Relaxed structures from a DFT study of interstitial O near the interface of amorphous HfO2 on amorphous SiO2

They can include metastable forms and reference structures, such as a clean host or a free molecule. Learned potentials proposed many of the starting structures, and made any amorphous part.

A periodic cell (Hf80O301Si70, charge -2), relaxed in HSE06:
451
Lattice="11 11 0 -11 11 0 0 0 24.3671" pbc="T T T"
O 6.996 14.659 0.036
Si -2.847 13.346 0.058
Hf -2.986 18.365 0.092
Hf 3.313 10.85 0.229
Si 7.992 13.38 0.166
Hf -3.226 7.331 0.271
O 0.649 19.976 0.432
O 1.113 3.431 0.486
O -3.728 12.077 0.517
O 1.213 14.344 0.631
O 0.838 8.865 0.719
Hf 4.292 7.681 0.872
O -1.705 2.849 1.042
O 7.094 12.247 0.961
Hf -0.482 4.734 1.127
Hf -6.808 7.687 1.105
O -1.67 13.824 1.11
O 6.214 8.024 1.173
O -6.152 9.889 1.207
Hf -0.405 15.688 1.19
O 1.677 11.404 1.323
O -4.916 7.455 1.442
O -2.317 16.805 1.441
O -2.093 19.612 1.447
O -2.348 5.821 1.497
O -2.252 8.769 1.457
Hf 7.352 10.08 1.526
Hf -3.855 10.271 1.506
Hf -0.161 10.611 1.511
O -8.888 11.142 1.47
Hf 0.079 21.581 1.496
O -6.77 12.303 1.654
O 3.469 9.39 1.829
O 4.034 11.953 1.871
Hf -8.664 13.271 1.938
O 9.136 11.11 1.995
O -2.018 11.185 2.116
Hf 2.329 13.219 2.096
O 0.623 5.964 2.253
O 3.374 6.829 2.441
O 0.575 16.893 2.405
O -7.998 8.832 2.54
O 3.325 17.469 2.523
O 4.183 14.369 2.574
O -6.965 14.616 2.564
O 0.272 1.418 2.727
Hf 5.704 12.951 2.724
Hf -7.213 10.608 2.949
O 5.855 10.817 2.927
O -3.705 14.048 2.887
Hf -1.701 1.914 3.046
O 0.057 9.241 3.03
O -5.086 11.238 3.002
O 0.097 12.346 2.979
O 7.414 14.029 2.969
O 0.192 20.087 2.98
Hf -5.508 13.239 3.059
Hf -3.133 16.01 3.142
O -1.188 4.18 3.191
Hf 1.498 7.743 3.16
Hf -1.805 12.934 3.162
O 1.479 3.542 3.338
Hf -3.114 4.994 3.25
O -1.255 15.153 3.263
Hf -1.849 8.461 3.436
O 7.583 9.204 3.379
O -3.654 9.339 3.406
O 1.469 14.461 3.448
Hf 1.661 18.628 3.449
Hf -1.636 19.278 3.413
Hf 3.71 10.503 3.487
O -5.057 16.541 3.6
Hf 3.93 5.285 3.709
O -5.019 5.482 3.722
Hf 4.025 16.076 3.746
O -8.208 12.259 3.789
O 2.563 12.078 3.92
Hf 0.391 5.049 4.281
O -2.743 6.792 4.306
O -0.168 7.177 4.339
O 8.216 11.648 4.33
O -2.743 17.682 4.293
O 2.702 8.84 4.4
Hf 0.34 15.961 4.405
O -2.873 11.72 4.455
O -0.194 18.044 4.491
O 2.147 6.097 4.591
O 5.413 12.688 4.663
O 2.154 16.913 4.712
O -6.577 10.033 4.797
Hf 1.264 2.051 4.907
Hf 6.651 10.19 4.857
Hf -4.55 10.354 4.886
O -5.531 12.72 4.963
Hf 1.112 12.973 5.021
O -0.925 2.371 5.067
O 4.648 10.217 5.212
O -1.002 13.387 5.197
O 2.125 19.631 5.171
O 3.892 3.943 5.322
O -1.595 20.085 5.325
O -3.294 4.501 5.426
O 6.13 8.252 5.439
O -1.717 9.174 5.36
O -10.658 11.234 5.426
O 3.892 14.884 5.406
O -3.426 15.429 5.422
O -4.894 8.316 5.523
Hf -4.453 6.383 5.65
O 4.48 6.367 5.554
Hf -4.447 17.297 5.603
O 4.465 17.363 5.561
O 0.27 11.194 5.743
O 1.28 3.943 5.769
O 1.27 14.839 5.89
O -0.798 5.359 5.981
Hf 9.297 11.37 6.002
Hf -6.94 8.423 6.137
Hf 4.097 8.42 6.13
Hf -1.827 11.317 6.103
O -0.858 16.27 6.116
Hf -1.156 7.358 6.181
Hf -1.193 18.291 6.284
Hf 4.473 13.196 6.368
Hf -1.856 3.648 6.505
Hf -6.611 13.316 6.529
Hf 2.734 5.162 6.616
O 2.447 12.618 6.641
O -8.599 12.724 6.631
Hf -2.012 14.622 6.565
Hf 2.754 16.161 6.63
Hf 1.03 20.824 6.643
O -3.733 10.674 6.727
O 7.376 10.677 6.671
O -2.928 6.838 7.049
O 0.458 8.082 7.132
O 8.469 12.845 7.098
O -3.006 17.771 7.057
O -2.621 12.827 7.196
O -8.129 9.727 7.338
Hf 0.819 10.119 7.288
O 0.429 18.949 7.252
O 2.773 9.725 7.366
O 3.159 7.04 7.456
O -6.11 11.562 7.518
O 4.941 11.554 7.537
O 3.204 18.002 7.536
O 9.938 10.223 7.581
O 5.965 13.873 7.599
O -5.065 13.909 7.739
O -1.194 10.348 7.82
O -5.921 8.768 7.904
O 5.083 8.754 7.884
O 0.046 3.062 7.985
O 3.455 3.765 7.964
O 1.233 5.573 8.017
O 3.457 14.666 7.976
O -5.168 5.773 8.098
O 0.017 14.015 8.088
O 1.287 16.482 8.09
Hf 6.851 11.974 8.199
O -5.204 16.779 8.18
O -9.957 11.162 8.275
Hf -4.23 11.986 8.25
O -2.145 4.289 8.406
Hf 1.853 13.263 8.509
O -2.211 15.24 8.498
Hf 1.658 2.002 8.617
Hf 1.685 7.459 8.795
O 0.911 11.475 8.761
Hf -3.192 6.033 8.914
Hf 4.056 10.36 8.946
Hf 1.699 18.404 8.854
Hf -6.981 10.345 8.956
Hf -3.233 17.011 8.96
Hf -0.145 4.652 9.201
Hf 5.157 14.999 9.234
Hf -0.188 15.619 9.24
O -1.213 6.495 9.307
Hf -6.088 7.371 9.303
Hf 4.92 7.393 9.345
Hf -5.905 15.05 9.317
O -1.229 17.491 9.259
Hf 10.337 10.665 9.457
O -7.648 12.284 9.519
O 3.36 12.279 9.515
O 0.433 8.963 9.594
O -4.901 10.46 9.601
O 6.137 10.452 9.566
O 8.498 12.088 9.598
O -7.798 8.513 9.689
O 3.206 8.516 9.672
O -2.573 12.127 9.685
O 0.478 19.916 9.714
O -4.049 7.594 9.801
O 6.957 7.608 9.811
Hf -0.9 10.835 9.78
O 3.794 16.803 9.942
O 3.816 5.821 9.992
O -5.034 13.209 10.15
O 6.001 13.192 10.052
O -4.061 4.596 10.154
O -4.106 15.629 10.247
O 1.433 3.644 10.27
O 1.408 14.547 10.311
O 0.296 1.191 10.377
O 1.097 6.328 10.505
Hf 8.009 13.853 10.533
O 1.06 17.274 10.532
O 9.12 9.307 10.567
Hf -3.022 13.907 10.621
O -1.926 9.278 10.669
O -1.138 3.669 10.842
Hf -0.576 7.689 10.904
Hf 7.128 9.381 10.936
O -1.153 14.71 10.918
Hf -0.612 18.661 10.909
Hf -3.94 9.349 10.979
O 4.024 14.638 10.998
O -6.994 14.656 11.083
O -0.187 11.928 11.214
O -5.848 8.33 11.285
O 5.16 8.368 11.291
O -7.08 10.589 11.29
O 3.924 10.604 11.267
Hf -6.731 12.669 11.405
Hf 4.225 12.678 11.396
Hf 2.612 16.067 11.418
Hf 2.601 5.092 11.453
Hf 0.331 2.608 11.756
Hf 0.299 13.65 11.91
O -2.036 17.632 11.924
O -1.965 6.637 11.96
Si -6.8 9.288 12.198
Si 4.213 9.327 12.204
O -3.666 10.862 12.191
O 7.365 10.855 12.187
O -8.6 12.885 12.291
O 2.404 12.896 12.383
O 7.935 13.376 12.402
O -3.121 13.406 12.482
O 0.368 7.969 12.592
O 0.318 18.962 12.593
O 1.002 4.266 12.945
O 5.49 12.583 12.895
O -3.713 8.199 12.991
O 7.266 8.224 12.961
O -8.055 8.641 12.989
O 2.958 8.726 13.028
Si 7.043 12.175 13.039
O -5.541 12.546 12.97
O 0.99 15.416 12.974
O 3.533 16.886 12.961
O 3.431 5.915 13.07
Si -3.977 12.159 13.087
Si -2.621 18.068 13.333
Si -2.568 7.071 13.361
O -5.783 9.709 13.427
O 5.216 9.773 13.43
O 0.265 1.705 13.547
Si -9.171 12.38 13.742
O 0.357 13.007 13.813
O -8.926 10.831 13.924
O 1.777 10.815 13.925
Si 1.836 12.401 13.855
Si 0.079 7.614 14.123
Si 6.174 8.687 14.122
O -3.32 16.867 14.144
Si 0.03 18.673 14.136
O -1.37 4.129 14.232
O -3.251 5.888 14.214
Si -4.811 8.655 14.155
O -1.515 7.822 14.347
Si -8.669 9.322 14.338
Si 4.353 17.028 14.326
O -1.575 18.825 14.321
Si 0.217 4.543 14.375
Si 4.322 6.069 14.393
O -5.61 7.289 14.42
O 5.358 7.333 14.377
Si 2.278 9.372 14.362
O -1.346 15.23 14.443
Si 0.256 15.639 14.439
O 0.426 6.118 14.576
O -3.495 11.874 14.609
O 7.485 11.919 14.577
O -5.938 15.637 14.621
O 5.109 15.607 14.568
O 0.418 17.22 14.673
O -8.336 13.179 14.853
O 0.963 19.715 14.933
O 1.029 8.575 14.988
O 2.864 12.948 14.95
Si -2.561 4.759 15.151
Si -2.641 15.852 15.213
O -3.913 9.356 15.307
O 7.058 9.378 15.283
O -7.582 9.268 15.525
O 3.345 9.472 15.568
O 3.438 17.252 15.658
O -3.753 3.838 15.769
O 0.673 3.851 15.758
O 3.558 6.351 15.814
Si -3.238 10.8 15.765
Si 7.625 10.85 15.753
O -3.795 14.841 15.78
O 0.848 14.988 15.787
Si 5.628 14.93 15.947
Si -5.421 14.881 15.961
O -1.661 10.828 16.219
O -6.119 13.426 16.186
Si -7.679 12.995 16.314
O 5.015 13.463 16.25
O -1.76 5.387 16.405
O 9.134 10.879 16.36
Si 3.493 12.961 16.43
O -2.074 16.735 16.445
O 0.448 12.498 16.66
O 0.229 1.451 16.836
O -7.985 11.502 16.811
Si -7.63 9.952 16.983
O 6.683 11.269 16.993
Si 1.01 13.995 17.037
Si 0.841 2.952 17.084
Si 3.369 9.939 17.106
O -4.017 11.213 17.107
Si 4.116 17.183 17.128
Si 4.354 6.203 17.226
O 3.296 11.539 17.151
O -5.971 15.722 17.249
O 5.041 15.841 17.171
O 2.444 2.906 17.335
Si -0.8 11.68 17.314
O 2.6 13.961 17.334
O 5.649 7.162 17.371
O -5.835 7.383 17.416
Si 9.961 11.684 17.504
O 4.784 9.585 17.743
O -6.21 9.957 17.654
Si -2.111 5.742 17.934
O -3.497 6.505 17.913
O -8.617 9.083 17.91
O 2.329 9.097 18.012
O -1.716 12.837 18.002
Si -2.014 16.79 18.049
Si 6.141 10.308 18.15
Si -4.789 10.338 18.203
O 9.082 12.854 18.23
O 2.962 17.434 18.232
O 0.102 3.501 18.427
O 3.333 6.608 18.402
O 7.126 9.062 18.445
O 0.263 14.463 18.398
O -0.952 6.655 18.549
Si -4.632 7.44 18.496
O -4.047 8.943 18.549
O -0.191 10.75 18.506
Si 6.56 7.557 18.644
O -2.218 15.298 18.59
O -0.668 17.505 18.563
O 10.403 10.687 18.702
O -3.194 17.599 18.718
O -2.33 4.395 18.785
Si -1.234 14.087 18.907
Si 2.604 18.861 18.956
Si -1.365 3.145 19.051
Si 2.613 7.901 19.083
O -4.946 11.192 19.547
O 5.92 11.177 19.471
O 1.246 7.369 19.681
O -2.328 10.976 19.812
O 1.268 18.683 19.777
Si -0.334 7.292 19.888
Si -0.853 10.37 19.945
Si -0.255 18.257 19.935
O -5.091 6.908 19.953
O -7.252 8.299 20.01
O 5.814 7.354 20.052
O -0.9 8.781 20.124
Si 9.883 10.232 20.176
O -1.077 19.625 20.231
O 3.516 8.491 20.306
O 8.362 10.704 20.413
O -1.329 13.845 20.504
Si -3.701 11.336 20.555
Si 6.969 11.463 20.648
O -1.383 2.889 20.66
O 7.176 13.044 20.729
Si -6.265 7.426 20.954
O -3.726 12.866 21.009
Si 4.66 7.674 21.121
O -0.69 6.367 21.161
O -0.106 11.043 21.216
O -0.411 17.243 21.186
O 10.769 10.95 21.328
Si -2.712 2.824 21.597
Si -2.564 13.839 21.554
O 3.885 17.209 21.575
O 3.948 6.339 21.663
O -3.753 10.249 21.717
O -3.264 15.269 21.804
O -3.333 4.259 21.937
O 6.289 10.972 22.009
O -5.616 8.375 22.075
O 5.371 8.524 22.316
O 0.995 2.063 22.428
O -5.829 15.249 22.633
Si 0.477 0.522 22.662
O 2.549 4.284 22.716
Si -0.555 6.803 22.727
O 0.813 7.742 22.688
Si -4.886 9.68 22.688
Si 0.381 11.443 22.704
O 0.964 12.966 22.663
Si -0.24 17.731 22.735
O 1.107 18.689 22.656
Si 3.89 5.22 22.841
O 2.513 15.214 22.817
O 5.078 15.244 22.768
O -9.21 10.482 22.879
O -5.964 10.85 22.923
Si 3.797 16.245 22.889
Si 6.119 9.771 23.04
O 1.683 10.401 23.027
O 8.501 13.033 23.012
O -2.084 13.239 22.977
Si -4.294 15.575 23.034
Si -4.394 4.603 23.123
O -1.801 7.624 23.247
O -1.547 18.54 23.154
Si 1.869 3.004 23.432
O -4.237 6.135 23.44
O -4.149 17.096 23.472
Si 1.508 8.81 23.636
Si 1.951 13.898 23.563
Si 1.618 19.921 23.558
O -0.36 5.52 23.706
O 3.114 8.679 23.833
O 7.497 9.383 23.79
O -0.129 16.504 23.796
O -0.573 11.108 23.935
O -0.294 0.429 24.047
O -7.832 8.887 24.021
O -4.087 9.246 24.033
O 3.104 12.908 24.136
O -8.041 13.012 24.1
O 3.962 5.993 24.245
O 3.803 17.158 24.199
O 5.237 10.331 24.275
Hf -7.34 11.028 24.282
O -3.89 14.596 24.268
